Relaxed structures: Cmc21 ZrGeTe4(010) on F-43m InSb(110)

2 cells of ZrGeTe4(010) on 3 of InSb(110), with [100] along [1-1-2]; the film is strained by +1.9% and +0.1% in the plane and −0.7% along its normal. The learned potential PET-MAD placed the film on the substrate, for up to three pairs of terminations. DFT then relaxed up to 6 Å on each side of the interface, with the rest of the substrate held and the rest of the film rigid, and the same atoms of each slab alone.

The strained slab of Cmc21 ZrGeTe4(010) alone (12 Ge, 48 Te and 12 Zr atoms), relaxed in r2SCAN+rVV10:
72
Lattice="4.6157 6.5275 0 -9.2313 6.5275 0 0 0 38.4" pbc="T T F"
Te 1.071 2.753 7.455
Te 3.378 6.016 7.455
Te -0.918 4.162 8.677
Te 1.39 7.426 8.677
Te -7.138 6.105 9.04
Te -4.83 9.369 9.04
Zr -0.403 1.347 9.605
Zr 1.905 4.611 9.605
Te -4.307 4.103 10.656
Te -1.999 7.367 10.656
Ge -5.646 7.498 10.794
Ge -3.338 10.762 10.793
Ge -2.189 2.618 11.465
Ge 0.118 5.882 11.465
Te 1.478 2.465 11.626
Te 3.786 5.728 11.626
Zr -3.865 6.236 12.683
Zr -1.557 9.499 12.683
Te -1.366 4.486 13.212
Te 0.942 7.749 13.212
Te -6.701 5.791 13.554
Te -4.394 9.055 13.554
Te -4.74 4.399 14.865
Te -2.432 7.663 14.865
Te -0.128 1.131 15.451
Te 2.18 4.395 15.451
Te -2.077 2.545 16.761
Te 0.231 5.809 16.761
Te -5.986 7.739 17.107
Te -3.678 11.003 17.107
Zr 0.752 2.966 17.631
Zr 3.06 6.23 17.631
Te -3.159 5.74 18.721
Te -0.851 9.004 18.721
Ge -6.812 5.884 18.859
Ge -4.504 9.148 18.859
Ge -1.037 4.266 19.527
Ge 1.271 7.53 19.527
Te 0.303 0.844 19.664
Te 2.611 4.108 19.664
Zr -5.02 4.597 20.753
Zr -2.712 7.861 20.753
Te -2.52 2.854 21.279
Te -0.212 6.117 21.279
Te -5.547 7.423 21.621
Te -3.24 10.687 21.621
Te -3.586 6.031 22.933
Te -1.278 9.295 22.933
Te 1.026 2.763 23.518
Te 3.334 6.027 23.518
Te -0.923 4.177 24.829
Te 1.385 7.441 24.829
Te -7.14 6.108 25.174
Te -4.832 9.371 25.174
Zr -0.402 1.334 25.698
Zr 1.906 4.598 25.698
Te -4.305 4.097 26.747
Te -1.997 7.361 26.747
Ge -5.657 7.506 26.913
Ge -3.349 10.77 26.913
Ge -2.193 2.61 27.572
Ge 0.115 5.874 27.572
Te 1.467 2.464 27.726
Te 3.774 5.727 27.726
Zr -3.872 6.239 28.775
Zr -1.564 9.503 28.775
Te -1.352 4.464 29.32
Te 0.956 7.727 29.32
Te -6.698 5.793 29.684
Te -4.391 9.056 29.684
Te -4.695 4.372 30.894
Te -2.387 7.635 30.894
